Relaxed point defects in TmCuO2 (P63/mmc)

Each is one defect in a periodic cell, named by the atoms that it adds and removes. Nearby atoms may have rearranged, and its site needn't be the most stable one. Unless it was free, the lattice is the bulk crystal's, which may come from another functional.

O in place of one Tm atom (Cu18O37Tm17, charge -4, atomic moments summing to 1 μB), loosely relaxed in r2SCAN:
72
Lattice="10.3313 0 0 5.1656 8.9472 0 0 0 11.3294" pbc="T T T"
Tm 5.169 2.914 0.036
Tm 3.456 5.943 0.004
Tm 8.545 8.901 0.162
Tm 12.125 8.902 0.168
Tm 10.329 5.945 0.276
O 10.334 2.285 0.991
O 8.563 4.824 1.01
O 12.099 4.824 1.01
O 3.389 2.018 1.08
O 6.942 2.018 1.084
O 5.168 4.894 1.071
O 7.131 7.669 1.213
O 13.551 7.677 1.213
O 10.335 7.96 1.202
Cu 10.335 2.208 2.767
Cu 8.552 4.858 2.811
Cu 12.111 4.861 2.812
Cu 3.406 2.021 2.884
Cu 6.921 2.023 2.886
Cu 5.165 4.911 2.873
Cu 7.058 7.791 2.967
Cu 13.619 7.79 2.969
Cu 10.336 8.011 2.994
O 10.334 1.994 4.579
O 8.59 4.999 4.639
O 12.074 4.997 4.64
O 3.461 1.921 4.71
O 6.869 1.92 4.713
O 5.163 4.968 4.7
O 6.97 7.944 4.77
O 13.694 7.942 4.773
O 10.333 8.033 4.816
Tm 0.002 0.003 5.569
Tm 8.624 2.975 5.592
Tm 12.04 2.976 5.595
Tm 10.334 5.974 5.634
Tm 5.165 2.96 5.665
Tm 6.892 5.957 5.726
Tm 13.768 5.957 5.733
Tm 3.431 0.01 5.902
Tm 6.905 0.01 5.91
O 1.628 1.038 6.622
O 8.711 1.04 6.615
O 3.423 3.94 6.65
O 6.91 3.941 6.646
O 10.332 3.984 6.611
O 8.636 6.893 6.747
O 5.167 6.993 6.652
O 5.165 1.057 6.822
O 12.028 6.891 6.758
Cu 1.63 1.02 8.469
Cu 8.686 1.023 8.461
Cu 6.831 3.95 8.466
Cu 3.504 3.955 8.469
Cu 10.325 4.026 8.474
Cu 5.164 6.766 8.458
Cu 8.714 6.89 8.575
Cu 11.955 6.89 8.588
Cu 5.18 0.953 8.652
O 10.346 2.224 9.167
O 2.14 0.94 10.192
O 8.187 0.945 10.188
O 5.166 6.567 10.21
O 3.475 3.91 10.272
O 6.861 3.908 10.269
O 10.329 4.334 10.267
O 8.672 6.922 10.382
O 11.995 6.923 10.394
O 5.17 0.907 10.462
Tm 8.732 2.835 11.022
Tm 11.935 2.838 11.022
Tm 6.878 5.941 11.328

O in place of one Cu atom (Cu17O37Tm18, charge -1), loosely relaxed in r2SCAN:
72
Lattice="10.3313 0 0 5.1656 8.9472 0 0 0 11.3294" pbc="T T T"
Tm 10.328 0.025 0.049
Tm 8.65 2.945 0.013
Tm 12.007 2.945 0.013
Tm 3.444 5.94 0.028
Tm 6.88 5.94 0.026
Tm 8.603 8.933 0.005
Tm 12.054 8.931 0.003
O 10.327 1.972 0.9
O 3.463 1.986 0.977
O 6.861 1.985 0.972
O 5.163 4.916 1.041
O 8.618 4.952 0.996
O 12.037 4.951 0.997
O 6.892 7.936 1.048
O 10.328 7.929 0.999
O 13.763 7.936 1.049
Cu 3.572 1.965 2.787
Cu 6.759 1.966 2.782
Cu 8.579 5.098 2.802
Cu 12.082 5.098 2.804
Cu 10.334 7.919 2.811
Cu 5.168 4.933 2.87
Cu 6.907 7.848 2.869
Cu 13.76 7.849 2.87
O 10.342 3.044 3.939
O 10.336 1.701 4.557
O 3.484 1.97 4.598
O 6.856 1.969 4.593
O 8.57 5.087 4.625
O 12.101 5.088 4.627
O 10.336 7.939 4.629
O 5.172 4.97 4.692
O 6.869 7.918 4.688
O 13.804 7.918 4.689
Tm 8.657 2.98 5.449
Tm 12.016 2.981 5.454
Tm 8.606 8.942 5.637
Tm 12.069 8.942 5.636
Tm 5.172 2.972 5.682
Tm 3.441 5.947 5.719
Tm 6.903 5.948 5.719
Tm 10.337 5.956 5.664
Tm 5.173 8.896 5.775
O 1.75 1.03 6.646
O 5.172 0.974 6.649
O 8.593 1.031 6.644
O 3.388 3.921 6.635
O 6.956 3.921 6.636
O 10.336 3.921 6.614
O 5.169 6.937 6.739
O 8.634 6.977 6.708
O 12.041 6.977 6.707
Cu 10.33 3.93 8.44
Cu 5.166 0.949 8.46
Cu 1.765 1.002 8.463
Cu 8.567 1.003 8.461
Cu 3.393 3.947 8.455
Cu 6.94 3.947 8.457
Cu 5.162 6.916 8.546
Cu 8.616 6.973 8.52
Cu 12.051 6.972 8.519
O 1.744 0.95 10.282
O 5.163 0.953 10.279
O 8.582 0.951 10.281
O 3.431 3.984 10.274
O 6.893 3.984 10.276
O 10.328 3.985 10.257
O 8.59 6.948 10.33
O 12.067 6.946 10.329
O 5.162 6.932 10.352
Tm 5.161 2.973 11.239
Tm 10.329 5.94 11.298

O in place of one Cu atom (Cu17O37Tm18, charge -3), loosely relaxed in r2SCAN:
72
Lattice="10.3313 0 0 5.1656 8.9472 0 0 0 11.3294" pbc="T T T"
Tm 5.168 3.019 0.084
Tm 10.333 5.989 0.155
Tm 10.329 0.06 0.69
O 3.426 1.991 1.011
O 6.907 1.993 1.015
O 10.334 2.167 0.976
O 5.166 5.04 1.014
O 8.559 4.983 1.014
O 12.108 4.985 1.013
O 7.068 7.886 0.989
O 13.594 7.88 0.995
O 10.331 8.032 1.007
Cu 3.51 1.97 2.826
Cu 6.822 1.979 2.829
Cu 5.154 5.071 2.84
Cu 8.487 5.122 2.834
Cu 12.199 5.151 2.833
Cu 7.09 7.798 2.837
Cu 13.578 7.777 2.845
Cu 10.327 8.027 2.834
O 5.163 8.794 2.833
O 3.429 1.995 4.641
O 6.903 1.997 4.643
O 10.33 2.179 4.672
O 8.556 4.995 4.655
O 12.11 5.001 4.655
O 5.164 5.053 4.666
O 7.065 7.886 4.684
O 13.6 7.884 4.693
O 10.333 8.039 4.661
Tm 10.333 0.072 4.976
Tm 10.333 5.997 5.514
Tm 5.166 3.024 5.576
Tm 3.431 0.031 5.749
Tm 8.662 2.981 5.682
Tm 12.003 2.985 5.672
Tm 6.904 0.033 5.751
Tm 6.884 6.017 5.77
Tm 13.781 6.016 5.78
O 1.692 1.001 6.643
O 8.639 1.001 6.659
O 5.167 1.085 6.693
O 3.479 3.973 6.689
O 6.852 3.977 6.688
O 10.334 4.096 6.686
O 8.688 6.955 6.702
O 11.975 6.957 6.705
O 5.17 7.056 6.684
Cu 1.627 0.952 8.475
Cu 8.707 0.951 8.492
Cu 5.166 1.114 8.497
Cu 3.507 3.957 8.496
Cu 6.821 3.961 8.495
Cu 10.335 4.145 8.492
Cu 8.737 6.923 8.501
Cu 11.923 6.923 8.504
Cu 5.17 7.148 8.521
O 1.704 0.996 10.311
O 8.634 0.991 10.325
O 5.169 1.077 10.301
O 3.483 3.975 10.304
O 6.852 3.976 10.303
O 10.333 4.095 10.299
O 8.686 6.945 10.3
O 11.979 6.948 10.302
O 5.169 7.059 10.356
Tm 3.43 0.026 11.239
Tm 6.905 0.025 11.247
Tm 6.887 6.009 11.24
Tm 13.779 6.009 11.237
Tm 8.665 2.973 11.301
Tm 12.002 2.975 11.3

Tm in place of one O atom (Cu18O35Tm19, charge +1), loosely relaxed in r2SCAN:
72
Lattice="10.3313 0 0 5.1656 8.9472 0 0 0 11.3294" pbc="T T T"
Tm 8.559 2.902 0.033
Tm 6.916 5.881 0.03
Tm 8.623 8.889 0.023
Tm 3.472 5.91 0.218
O 13.836 7.991 0.915
O 3.49 1.947 0.979
O 6.826 1.92 0.987
O 5.266 4.837 0.963
O 6.859 7.888 0.965
O 10.346 7.863 1.022
O 8.724 4.843 1.249
O 11.716 4.74 1.286
Cu 10.326 1.584 2.305
Cu 3.449 2.062 2.797
Cu 6.893 2.075 2.804
Cu 5.081 5.175 2.808
Cu 12.948 5.301 2.816
Cu 13.935 7.496 2.773
Cu 6.801 7.831 2.786
Cu 10.365 7.905 2.842
Cu 7.54 5.055 2.859
Tm 10.292 4.209 2.977
O 10.317 2.317 4.357
O 11.751 4.92 4.476
O 8.751 4.972 4.481
O 3.443 2.071 4.624
O 6.881 2.05 4.632
O 6.905 8.002 4.595
O 13.781 8.108 4.592
O 5.272 4.978 4.669
O 10.348 7.943 4.662
Tm 13.788 6.037 5.406
Tm 6.914 0.037 5.631
Tm 10.327 0.042 5.562
Tm 3.458 0.06 5.6
Tm 5.167 3.046 5.695
Tm 8.596 3.018 5.685
Tm 12.057 3.036 5.699
Tm 6.894 6.028 5.654
Tm 10.35 6.036 5.859
O 1.69 1.04 6.615
O 5.167 1.026 6.643
O 8.671 1.053 6.627
O 3.405 4.111 6.626
O 5.152 7.031 6.604
O 10.315 3.988 6.732
O 6.935 4.056 6.675
O 8.586 7.032 6.696
O 12.137 6.971 6.678
Cu 1.677 1.027 8.447
Cu 8.695 1.069 8.448
Cu 5.118 6.89 8.447
Cu 5.153 0.947 8.45
Cu 10.297 3.849 8.546
Cu 7.009 3.985 8.485
Cu 3.349 4.105 8.469
Cu 12.168 6.846 8.517
Cu 8.589 6.944 8.514
O 5.164 0.894 10.263
O 1.728 0.978 10.285
O 8.633 0.997 10.274
O 6.974 3.913 10.302
O 3.368 3.985 10.321
O 5.168 6.787 10.288
O 8.617 6.879 10.331
O 10.308 3.829 10.372
O 12.096 6.815 10.356
Tm 5.169 8.795 11.122
Tm 5.164 2.923 11.213
Tm 1.767 2.927 11.323
Tm 10.338 5.889 11.261
Tm 12.073 8.869 11.321

Tm in place of one O atom (Cu18O35Tm19, charge +3), loosely relaxed in r2SCAN:
72
Lattice="10.3313 0 0 5.1656 8.9472 0 0 0 11.3294" pbc="T T T"
O 3.48 1.888 0.988
O 6.856 1.891 0.989
O 5.168 4.863 0.99
O 6.873 7.836 0.978
O 10.332 7.842 1.012
O 13.791 7.832 0.982
O 11.906 4.834 1.244
O 8.767 4.828 1.251
Cu 10.34 1.594 2.348
Cu 3.424 1.958 2.801
Cu 6.905 1.958 2.802
Cu 5.167 5.042 2.792
Cu 7.838 5.495 2.829
Cu 12.836 5.465 2.835
Cu 13.793 7.849 2.79
Cu 6.866 7.864 2.786
Cu 10.332 7.898 2.833
Tm 10.331 4.212 3.004
O 10.33 2.369 4.339
O 8.784 4.992 4.48
O 11.877 4.991 4.483
O 3.418 2.055 4.619
O 6.909 2.056 4.619
O 5.164 5.034 4.603
O 6.889 8.005 4.589
O 13.768 8 4.593
O 10.329 7.958 4.655
Tm 10.329 0.043 5.575
Tm 3.446 0.066 5.628
Tm 6.883 0.065 5.627
Tm 5.164 3.027 5.631
Tm 8.598 3.028 5.718
Tm 12.063 3.027 5.719
Tm 6.873 6.033 5.656
Tm 13.788 6.032 5.66
Tm 10.329 6.064 5.86
O 1.662 1.042 6.623
O 5.165 1.046 6.638
O 8.668 1.042 6.623
O 3.432 4.062 6.641
O 6.897 4.063 6.639
O 5.166 7.049 6.63
O 10.33 4.014 6.727
O 8.557 7.02 6.682
O 12.103 7.019 6.681
Cu 1.625 1.018 8.461
Cu 5.167 0.951 8.452
Cu 8.706 1.015 8.461
Cu 10.332 3.872 8.549
Cu 3.385 3.979 8.466
Cu 6.947 3.98 8.464
Cu 5.17 6.931 8.46
Cu 8.555 6.903 8.498
Cu 12.108 6.905 8.497
O 1.685 0.943 10.304
O 5.17 0.878 10.27
O 8.649 0.941 10.304
O 3.394 3.885 10.3
O 6.938 3.885 10.297
O 5.168 6.797 10.284
O 8.6 6.832 10.315
O 12.068 6.837 10.314
O 10.334 3.82 10.386
Tm 10.337 5.886 11.246
Tm 5.168 8.775 11.205
Tm 1.777 2.888 11.328
Tm 5.168 2.869 11.265
Tm 8.557 2.888 11.32
Tm 3.446 5.859 11.305
Tm 6.892 5.859 11.312
Tm 8.616 8.854 11.311
Tm 12.052 8.854 11.317

Tm in place of one O atom (Cu18O35Tm19, charge +5), loosely relaxed in r2SCAN:
72
Lattice="10.3313 0 0 5.1656 8.9472 0 0 0 11.3294" pbc="T T T"
Tm 8.611 8.924 0.017
Tm 12.05 8.925 0.023
Tm 3.43 5.939 0.12
Tm 6.896 5.938 0.108
O 3.416 2.013 0.966
O 6.906 2.015 0.965
O 5.165 4.89 1.048
O 10.327 7.883 1.041
O 6.794 7.98 0.984
O 13.871 7.987 0.984
O 8.769 4.783 1.218
O 11.887 4.782 1.221
Cu 3.444 2.1 2.785
Cu 6.866 2.11 2.785
Cu 2.731 4.565 2.834
Cu 7.604 4.603 2.831
Cu 5.168 4.874 2.833
Cu 6.7 8.062 2.793
Cu 14.006 8.094 2.793
Cu 10.324 7.906 2.859
Tm 10.334 4.514 2.971
Cu 10.42 1.043 3.092
O 10.329 2.628 4.042
O 8.732 5.03 4.446
O 11.93 5.03 4.442
O 3.456 2.03 4.596
O 6.868 2.029 4.597
O 5.167 4.964 4.61
O 6.816 8.007 4.607
O 13.853 8.013 4.607
O 10.329 7.911 4.671
Tm 3.438 0.042 5.616
Tm 6.896 0.041 5.611
Tm 8.599 3.011 5.608
Tm 12.06 3.014 5.619
Tm 6.918 5.976 5.584
Tm 13.745 5.979 5.569
Tm 5.166 2.991 5.721
Tm 10.33 6.058 5.934
Tm 5.164 8.805 5.909
O 5.167 0.988 6.648
O 1.674 1.071 6.623
O 8.657 1.071 6.623
O 3.382 4.034 6.613
O 6.951 4.029 6.616
O 10.329 3.957 6.64
O 5.165 6.837 6.666
O 8.535 7.004 6.705
O 12.131 7.002 6.701
Cu 3.41 4.098 8.439
Cu 6.923 4.091 8.441
Cu 5.165 0.947 8.465
Cu 1.644 1.101 8.457
Cu 8.684 1.1 8.457
Cu 10.328 3.863 8.463
Cu 5.153 6.703 8.476
Cu 8.512 6.921 8.535
Cu 12.161 6.922 8.533
O 5.164 0.933 10.296
O 1.679 1.014 10.3
O 8.646 1.011 10.299
O 10.329 3.889 10.312
O 6.864 4.045 10.27
O 3.463 4.051 10.269
O 5.161 6.747 10.301
O 8.561 6.899 10.366
O 12.104 6.9 10.366
Tm 5.164 8.733 10.989
Tm 1.854 3.027 11.097
Tm 8.474 3.023 11.101
Tm 5.163 2.94 11.241
Tm 10.33 5.96 11.198

Tm in place of one O atom (Cu18O35Tm19, charge +2, atomic moments summing to 0.7 μB), loosely relaxed in r2SCAN:
72
Lattice="10.3313 0 0 5.1656 8.9472 0 0 0 11.3294" pbc="T T T"
Tm 8.559 2.892 0.017
Tm 6.895 5.873 0.013
Tm 8.613 8.871 0.009
Tm 3.442 5.876 0.132
O 3.482 1.921 0.984
O 6.834 1.904 0.982
O 5.218 4.841 0.979
O 6.854 7.87 0.972
O 10.337 7.852 1.012
O 13.807 7.922 0.951
O 8.764 4.831 1.251
O 11.805 4.789 1.273
Cu 10.276 1.6 2.328
Cu 3.448 2.013 2.8
Cu 6.896 1.999 2.799
Cu 5.159 5.074 2.796
Cu 7.673 5.28 2.838
Cu 12.949 5.37 2.83
Cu 6.844 7.822 2.792
Cu 13.825 7.805 2.783
Cu 10.346 7.92 2.833
Tm 10.321 4.223 2.986
O 10.327 2.356 4.347
O 8.776 4.986 4.484
O 11.816 4.961 4.475
O 6.896 2.05 4.625
O 3.439 2.062 4.623
O 5.229 4.997 4.628
O 6.895 8.002 4.6
O 13.781 8.058 4.598
O 10.342 7.949 4.655
Tm 13.785 6.023 5.51
Tm 10.335 0.026 5.598
Tm 3.454 0.058 5.609
Tm 6.898 0.051 5.632
Tm 6.89 6.024 5.649
Tm 5.171 3.035 5.673
Tm 8.606 3.023 5.69
Tm 12.06 3.031 5.699
Tm 10.342 6.046 5.862
O 1.683 1.042 6.616
O 5.168 1.03 6.637
O 8.671 1.048 6.621
O 3.419 4.09 6.632
O 5.154 7.022 6.622
O 10.328 3.998 6.731
O 6.925 4.056 6.658
O 8.573 7.024 6.693
O 12.131 6.99 6.676
Cu 5.158 0.942 8.446
Cu 1.658 1.028 8.45
Cu 8.696 1.042 8.449
Cu 10.323 3.862 8.548
Cu 6.985 3.992 8.477
Cu 3.364 4.05 8.468
Cu 5.139 6.892 8.461
Cu 8.565 6.916 8.511
Cu 12.149 6.874 8.505
O 5.157 0.883 10.261
O 1.704 0.96 10.29
O 8.635 0.968 10.284
O 3.372 3.941 10.313
O 6.957 3.904 10.304
O 5.15 6.784 10.298
O 12.089 6.822 10.334
O 8.6 6.855 10.329
O 10.319 3.822 10.379
Tm 5.163 2.892 11.226
Tm 10.334 5.886 11.245
Tm 5.164 8.787 11.153
Tm 1.764 2.903 11.326
Tm 12.054 8.864 11.306

Tm in place of one O atom (Cu18O35Tm19, charge +4, atomic moments summing to 0.7 μB), loosely relaxed in r2SCAN:
72
Lattice="10.3313 0 0 5.1656 8.9472 0 0 0 11.3294" pbc="T T T"
Tm 8.617 8.888 0.001
Tm 12.05 8.888 0.007
Tm 3.435 5.91 0.051
Tm 6.9 5.909 0.052
O 3.472 1.956 0.977
O 6.865 1.959 0.976
O 5.166 4.867 1.001
O 6.845 7.906 0.982
O 10.331 7.865 1.028
O 13.823 7.909 0.986
O 8.762 4.787 1.247
O 11.9 4.79 1.251
Cu 10.37 1.358 2.679
Cu 3.43 2.105 2.789
Cu 6.903 2.108 2.789
Cu 2.723 4.593 2.847
Cu 7.614 4.633 2.847
Cu 5.166 4.881 2.792
Cu 10.328 7.927 2.843
Cu 6.684 8.115 2.786
Cu 14.001 8.137 2.786
Tm 10.333 4.345 2.989
O 10.33 2.504 4.229
O 8.75 5.001 4.458
O 11.909 5.002 4.453
O 3.436 2.068 4.608
O 6.89 2.068 4.608
O 5.163 5.003 4.579
O 6.844 8.038 4.598
O 13.818 8.043 4.596
O 10.327 7.948 4.657
Tm 3.439 0.061 5.612
Tm 6.89 0.06 5.608
Tm 6.905 6.023 5.58
Tm 13.751 6.025 5.573
Tm 5.164 3.031 5.699
Tm 8.605 3.035 5.692
Tm 12.055 3.037 5.696
Tm 5.164 8.894 5.763
Tm 10.328 6.066 5.885
O 5.165 1.031 6.631
O 1.68 1.069 6.626
O 8.648 1.067 6.625
O 3.405 4.084 6.624
O 6.923 4.081 6.625
O 5.163 6.941 6.63
O 10.329 4.004 6.731
O 8.546 7.016 6.685
O 12.114 7.015 6.682
Cu 5.167 0.948 8.446
Cu 1.645 1.057 8.458
Cu 8.684 1.051 8.456
Cu 3.367 4.07 8.45
Cu 6.963 4.071 8.45
Cu 5.163 6.833 8.456
Cu 8.536 6.91 8.513
Cu 12.128 6.914 8.51
Cu 10.332 3.877 8.559
O 5.169 0.898 10.269
O 1.688 0.974 10.299
O 8.644 0.97 10.297
O 3.408 3.973 10.283
O 6.922 3.971 10.28
O 5.166 6.786 10.29
O 8.59 6.861 10.341
O 12.079 6.864 10.34
O 10.335 3.851 10.395
Tm 5.168 8.761 11.123
Tm 1.819 2.944 11.225
Tm 5.168 2.903 11.207
Tm 8.514 2.944 11.217
Tm 10.335 5.922 11.246

Tm in place of one Cu atom (Cu17O36Tm19, charge +1, atomic moments summing to 0.8 μB), loosely relaxed in r2SCAN:
72
Lattice="10.3313 0 0 5.1656 8.9472 0 0 0 11.3294" pbc="T T T"
Tm 3.427 0.023 0.035
Tm 6.864 0.016 0.045
Tm 13.769 5.98 0.04
Tm 8.625 2.982 0.109
Tm 6.88 5.962 0.153
O 3.429 2.037 1.038
O 6.834 2.019 1.025
O 5.116 4.922 1.007
O 8.685 4.97 1.009
O 12.01 5.01 1.015
O 10.304 7.932 1.016
O 13.832 8.014 1.019
O 10.404 1.873 1.115
O 6.739 8.286 1.213
Tm 0.864 0.838 2.839
Cu 6.765 2.035 2.83
Cu 3.505 2.086 2.831
Cu 12.007 5.05 2.833
Cu 5.393 5.078 2.831
Cu 8.443 5.174 2.831
Cu 6.935 7.085 2.832
Cu 10.276 7.878 2.832
Cu 13.851 7.98 2.834
O 6.741 8.28 4.453
O 10.4 1.879 4.554
O 3.431 2.037 4.625
O 6.832 2.017 4.635
O 10.303 7.932 4.648
O 13.831 8.012 4.649
O 5.116 4.923 4.656
O 8.685 4.971 4.653
O 12.009 5.009 4.651
Tm 6.88 5.959 5.512
Tm 3.425 0.024 5.628
Tm 6.863 0.016 5.618
Tm 8.62 2.985 5.553
Tm 13.77 5.978 5.627
Tm 12.037 3.023 5.677
Tm 5.172 3.016 5.768
Tm 10.308 5.983 5.763
Tm 10.312 0.02 5.927
O 1.767 1.043 6.699
O 5.137 0.979 6.674
O 8.54 1.058 6.681
O 10.302 3.936 6.677
O 3.408 4.011 6.687
O 6.938 4.028 6.655
O 5.205 6.915 6.673
O 8.506 7.01 6.655
O 12.077 7.003 6.681
Cu 5.123 0.962 8.496
Cu 1.816 1.051 8.498
Cu 8.506 1.09 8.495
Cu 10.284 3.907 8.496
Cu 3.394 4.011 8.497
Cu 6.962 4.061 8.496
Cu 5.244 6.872 8.497
Cu 8.452 7.018 8.497
Cu 12.09 7.019 8.497
O 1.766 1.043 10.297
O 5.137 0.979 10.318
O 8.539 1.057 10.309
O 10.302 3.938 10.314
O 3.407 4.013 10.309
O 6.939 4.029 10.338
O 5.204 6.914 10.321
O 8.506 7.01 10.339
O 12.078 7.004 10.314
Tm 10.307 0.019 11.062
Tm 5.172 3.014 11.223
Tm 10.308 5.983 11.231
Tm 12.033 3.025 11.317

Cu in place of one O atom (Cu19O35Tm18, charge +1), loosely relaxed in r2SCAN:
72
Lattice="10.3313 0 0 5.1656 8.9472 0 0 0 11.3294" pbc="T T T"
Tm 5.163 8.901 0.058
O 3.448 2.036 0.972
O 6.884 2.027 0.97
O 5.163 5.005 0.979
O 8.599 5.023 0.967
O 12.057 5.015 0.973
O 13.742 7.941 1.041
O 6.909 7.953 1.044
O 10.33 7.966 0.981
Cu 10.372 3.259 2.157
Cu 3.404 1.983 2.791
Cu 6.976 1.957 2.788
Cu 8.639 4.935 2.783
Cu 12.036 4.948 2.79
Cu 5.162 4.984 2.793
Cu 10.337 7.94 2.797
Cu 10.224 1.137 2.856
Cu 13.872 8.03 2.855
Cu 6.763 8.067 2.86
O 3.435 1.934 4.607
O 6.909 1.931 4.605
O 5.166 4.94 4.601
O 8.616 4.923 4.597
O 12.051 4.923 4.601
O 10.333 7.914 4.612
O 10.326 1.86 4.688
O 6.848 7.942 4.67
O 13.816 7.937 4.666
Tm 1.713 2.913 5.625
Tm 5.17 2.941 5.607
Tm 8.622 2.919 5.633
Tm 3.453 5.913 5.643
Tm 6.883 5.917 5.636
Tm 10.333 5.927 5.644
Tm 8.613 8.911 5.651
Tm 12.053 8.91 5.653
Tm 5.17 8.909 5.812
O 5.168 0.969 6.646
O 3.449 3.925 6.644
O 6.886 3.932 6.641
O 10.337 3.937 6.648
O 8.605 6.912 6.639
O 12.064 6.909 6.64
O 1.767 0.967 6.739
O 8.57 0.965 6.734
O 5.169 6.86 6.708
Cu 5.167 0.992 8.462
Cu 8.649 1.024 8.546
Cu 10.334 3.91 8.464
Cu 3.46 3.97 8.457
Cu 6.877 3.973 8.453
Cu 5.166 6.929 8.515
Cu 8.588 6.953 8.452
Cu 12.072 6.95 8.452
Cu 1.681 1.02 8.554
O 5.163 1.015 10.285
O 3.464 4.021 10.277
O 6.872 4.02 10.274
O 10.329 3.954 10.296
O 5.159 7.024 10.33
O 8.596 7.004 10.272
O 12.061 6.999 10.27
O 1.64 1.033 10.387
O 8.686 1.036 10.381
Tm 1.802 3.05 11.213
Tm 8.532 3.053 11.232
Tm 3.444 0.03 11.327
Tm 6.884 0.027 11.317
Tm 5.17 3.002 11.317
Tm 6.884 6.01 11.305
Tm 10.328 6.006 11.254
Tm 13.774 6.006 11.297

Cu in place of one O atom (Cu19O35Tm18, charge +3), loosely relaxed in r2SCAN:
72
Lattice="10.3313 0 0 5.1656 8.9472 0 0 0 11.3294" pbc="T T T"
Tm 5.16 2.992 0.009
Tm 6.891 5.994 0.009
O 3.413 2.032 0.977
O 6.901 2.022 0.987
O 5.155 4.995 0.977
O 8.6 4.971 0.987
O 12.075 4.968 0.966
O 6.851 7.982 0.981
O 10.341 7.969 0.986
O 13.795 7.95 0.967
Cu 3.425 2.036 2.794
Cu 6.944 1.998 2.795
Cu 8.651 4.95 2.793
Cu 5.152 5.008 2.781
Cu 12.101 4.957 2.773
Cu 13.794 7.913 2.773
Cu 6.858 7.987 2.798
Cu 10.369 7.978 2.803
Cu 9.178 1.219 3.217
Cu 10.394 3.338 3.159
O 3.441 2.002 4.609
O 6.977 1.993 4.609
O 10.338 2.01 4.55
O 8.665 4.936 4.608
O 12.068 4.949 4.583
O 5.192 4.985 4.581
O 6.896 7.991 4.613
O 10.38 7.959 4.622
O 13.824 8.003 4.583
Tm 3.481 0.009 5.623
Tm 5.189 2.986 5.581
Tm 3.48 5.968 5.608
Tm 6.921 5.984 5.582
Tm 6.913 0.009 5.68
Tm 1.785 2.989 5.718
Tm 10.362 5.982 5.667
Tm 5.219 8.936 5.732
Tm 8.614 3.009 5.799
O 5.198 1.026 6.645
O 3.497 3.999 6.628
O 6.876 4.011 6.635
O 5.196 6.945 6.621
O 8.628 6.962 6.641
O 12.107 6.954 6.637
O 1.755 1.008 6.704
O 8.654 0.996 6.707
O 10.378 3.983 6.701
Cu 3.511 4.012 8.439
Cu 6.839 4.016 8.443
Cu 5.176 6.918 8.43
Cu 1.668 1.037 8.528
Cu 5.18 1.045 8.465
Cu 8.702 1.046 8.528
Cu 10.344 3.919 8.522
Cu 12.093 6.947 8.454
Cu 8.608 6.975 8.462
O 3.494 4.008 10.25
O 5.174 6.924 10.242
O 5.163 1.025 10.292
O 6.836 4.024 10.26
O 8.598 6.976 10.29
O 12.059 6.97 10.275
O 1.649 1.048 10.361
O 8.681 1.054 10.363
O 10.328 3.916 10.357
Tm 1.857 3.072 11.146
Tm 8.472 3.082 11.158
Tm 5.17 8.804 11.156
Tm 3.447 0.016 11.312
Tm 6.876 0.011 11.278
Tm 10.329 5.997 11.279
Tm 13.777 5.979 11.283

Cu in place of one O atom (Cu19O35Tm18, charge -1), loosely relaxed in r2SCAN:
72
Lattice="10.3313 0 0 5.1656 8.9472 0 0 0 11.3294" pbc="T T T"
Tm 5.163 2.993 0.028
Tm 10.33 5.994 0.073
Tm 5.163 8.858 0.209
O 3.449 1.993 0.999
O 6.874 1.992 1.002
O 5.165 5.02 0.969
O 8.509 5.058 0.971
O 12.147 5.052 0.975
O 6.99 7.856 0.969
O 13.664 7.862 0.968
O 10.328 8 1.023
Cu 10.344 3.515 2.233
Cu 10.355 1.341 2.717
Cu 3.313 1.956 2.813
Cu 7.005 1.952 2.816
Cu 8.529 4.999 2.794
Cu 12.156 4.994 2.8
Cu 5.167 5.054 2.797
Cu 10.331 7.988 2.84
Cu 6.416 8.224 2.82
Cu 14.264 8.249 2.816
O 3.397 1.957 4.632
O 6.935 1.956 4.634
O 8.591 4.941 4.611
O 12.08 4.939 4.616
O 5.167 4.979 4.612
O 10.336 2.057 4.686
O 6.984 7.898 4.659
O 13.678 7.898 4.656
O 10.332 7.968 4.651
Tm 5.167 8.936 5.441
Tm 5.168 2.962 5.57
Tm 10.335 5.945 5.58
Tm 8.639 2.951 5.695
Tm 12.03 2.951 5.703
Tm 3.45 5.974 5.658
Tm 6.888 5.972 5.656
Tm 8.589 8.93 5.698
Tm 12.078 8.929 5.699
O 3.482 3.956 6.643
O 6.858 3.955 6.642
O 1.694 0.964 6.722
O 5.167 1.022 6.664
O 8.642 0.967 6.719
O 10.332 4.016 6.721
O 8.648 6.912 6.655
O 12.021 6.911 6.657
O 5.17 6.976 6.656
Cu 3.468 3.934 8.448
Cu 6.87 3.929 8.449
Cu 5.164 1.038 8.474
Cu 8.746 1.016 8.549
Cu 10.328 3.966 8.542
Cu 8.697 6.925 8.456
Cu 11.961 6.922 8.458
Cu 5.165 7.054 8.468
Cu 1.582 1.013 8.55
O 5.162 1.025 10.29
O 3.447 3.945 10.269
O 6.883 3.94 10.269
O 5.159 7.033 10.283
O 8.679 6.965 10.262
O 11.98 6.964 10.263
O 1.605 1.041 10.402
O 8.722 1.044 10.401
O 10.328 3.966 10.374
Tm 6.883 6.004 11.202
Tm 13.775 6.004 11.211
Tm 6.905 0 11.302
Tm 1.776 3.029 11.315
Tm 8.552 3.029 11.325
Tm 8.587 8.946 11.306
